Relaxed structures from a DFT study of the Σ21 (4-21)[11-2] symmetric tilt grain boundary in bcc Nb

They can include metastable forms and reference structures, such as a clean host or a free molecule. Learned potentials proposed many of the starting structures, and made any amorphous part.

The cleaved cell (Nb68), relaxed in r2SCAN:
68
Lattice="4.0459 -6.1801 0 4.0459 6.1801 0 0 0 37.8567" pbc="T T F"
Nb 3.26 -0.582 6.959
Nb 5.894 -2.078 7.525
Nb 3.241 -3.082 7.686
Nb 4.485 2.211 8.102
Nb 1.819 1.4 8.338
Nb 7.21 0.511 8.688
Nb 4.459 -0.42 9.169
Nb 1.676 -1.269 9.287
Nb 3.048 4.003 9.817
Nb 4.403 -3.06 10.142
Nb 5.736 2.283 10.47
Nb 3.031 1.354 10.86
Nb 4.378 -5.656 11.194
Nb 5.725 -0.351 11.582
Nb 2.982 -1.246 11.963
Nb 4.342 4.072 12.286
Nb 5.66 -2.983 12.677
Nb 2.932 -3.879 13.015
Nb 4.299 1.42 13.361
Nb 1.611 0.565 13.701
Nb 6.999 -0.336 14.129
Nb 4.278 -1.193 14.458
Nb 1.589 -2.11 14.815
Nb 2.956 3.196 15.202
Nb 4.257 -3.859 15.518
Nb 5.639 1.39 15.945
Nb 2.983 0.499 16.21
Nb 0.244 -0.353 16.561
Nb 5.641 -1.172 17.028
Nb 2.936 -2.176 17.357
Nb 4.229 3.187 17.705
Nb 5.525 -3.815 17.812
Nb 7.12 1.298 18.662
Nb 4.495 0.438 18.804
Nb 1.67 -0.428 18.912
Nb 2.456 2.133 20.069
Nb 5.292 3.104 20.141
Nb 3.923 -2.255 20.172
Nb 6.564 -1.322 20.386
Nb 1.012 -0.425 21.337
Nb 3.817 0.325 21.537
Nb 6.478 1.245 21.721
Nb 5.099 -3.964 22.318
Nb 3.82 3.043 22.598
Nb 2.47 -2.303 22.936
Nb 5.137 -1.356 23.217
Nb 3.753 5.687 23.619
Nb 2.454 0.383 24.034
Nb 5.152 1.273 24.359
Nb 3.784 -4.003 24.724
Nb 2.452 3.063 25.094
Nb 5.135 3.934 25.475
Nb 3.78 -1.359 25.793
Nb 6.504 -0.466 26.139
Nb 1.139 0.439 26.525
Nb 3.854 1.3 26.876
Nb 6.559 2.17 27.276
Nb 5.214 -3.133 27.646
Nb 3.848 3.938 27.943
Nb 2.464 -1.352 28.292
Nb 5.19 -0.471 28.65
Nb 3.885 -5.722 29.092
Nb 2.522 1.282 29.418
Nb 5.189 2.18 29.759
Nb 3.882 -3.047 30.124
Nb 6.68 -2.146 30.303
Nb 1.214 -1.379 30.68
Nb 3.854 -0.61 30.898
